Relaxed point defects in TiMg2O4 (Imma)

Each is one defect in a periodic cell, named by the atoms that it adds and removes. Nearby atoms may have rearranged, and its site needn't be the most stable one. Unless it was free, the lattice is the bulk crystal's, which may come from another functional.

One O vacancy (Mg24O47Ti12, net moment 2 μB), relaxed in r2SCAN:
83
Lattice="-5.9318 0 8.462 2.9659 -8.9552 4.231 11.8636 -17.9104 16.924" pbc="T T T"
Ti 2.936 -6.036 4.24
O -1.566 -1.488 4.208
O 1.63 -4.36 4.325
O 2.972 -9.014 6.17
O 2.955 -5.787 6.197
Mg 4.415 -10.403 6.305
Mg 1.357 -4.604 6.344
Mg -1.493 -4.461 6.355
O -0.061 -5.892 6.558
Mg 2.961 -7.431 7.333
O 4.64 -10.521 8.435
O -1.319 -4.457 8.427
Ti 5.931 -8.958 8.46
O 1.343 -7.42 8.48
Ti -0.033 -6.046 8.493
O -4.588 -1.524 8.464
Mg -2.955 -4.557 9.495
Mg 3.004 -10.46 9.608
O 0.002 -8.866 10.386
O -0.012 -6.047 10.405
Mg -1.474 -7.472 10.587
Mg 1.492 -7.46 10.565
O 2.974 -8.876 10.748
O 3.035 -12.038 10.755
O -2.98 -6.023 10.796
Mg 0.016 -10.452 11.54
O 7.557 -13.476 12.632
O 4.326 -13.416 12.646
O 7.574 -16.453 12.702
Ti 3.013 -11.969 12.698
O 1.641 -10.453 12.696
O 4.291 -10.468 12.749
Ti -2.941 -8.875 12.708
Ti 2.92 -8.924 12.674
O -1.571 -7.445 12.688
Mg 5.936 -13.422 13.83
Mg 0.055 -7.505 13.832
O 8.901 -17.825 14.605
O 8.911 -15.006 14.611
O 2.946 -11.866 14.625
Mg 7.396 -16.404 14.786
O -0.003 -11.875 14.846
Mg 1.522 -10.418 14.759
O 5.944 -15.011 14.989
O 0.009 -9.083 14.999
Mg 2.965 -13.428 15.801
Mg 8.881 -18.684 16.297
Ti 0.001 -11.99 16.612
Ti 11.843 -20.826 16.905
O 7.329 -16.529 16.862
O 4.609 -16.441 16.881
Ti 5.941 -14.837 16.908
O 1.292 -10.53 16.908
O 10.516 -19.43 16.975
O 4.575 -13.482 16.955
O 1.318 -13.331 17.011
Mg 8.831 -16.383 18.142
O 11.882 -20.818 18.834
O 5.922 -17.993 18.846
O 5.95 -14.858 18.834
Mg 1.617 -13.595 19.009
Mg 7.388 -19.414 19.067
Mg 10.397 -19.408 19.069
O 8.9 -20.814 19.239
O 8.89 -18.024 19.189
O 3.032 -14.906 19.228
Mg 11.866 -22.377 20.02
Mg 5.928 -16.425 19.998
O 13.379 -25.415 21.134
O 7.495 -19.401 21.138
O 10.275 -22.428 21.188
Ti 8.899 -20.838 21.161
Ti 8.898 -17.975 21.168
O 4.307 -16.457 21.18
Ti 2.983 -14.897 21.173
Mg 5.894 -19.4 22.314
O 8.893 -20.991 23.095
Mg 4.457 -16.407 23.248
Mg 7.434 -22.397 23.265
O 5.861 -21.01 23.442
O 5.92 -17.807 23.471
O 7.261 -22.413 25.339
O 10.485 -25.335 25.428
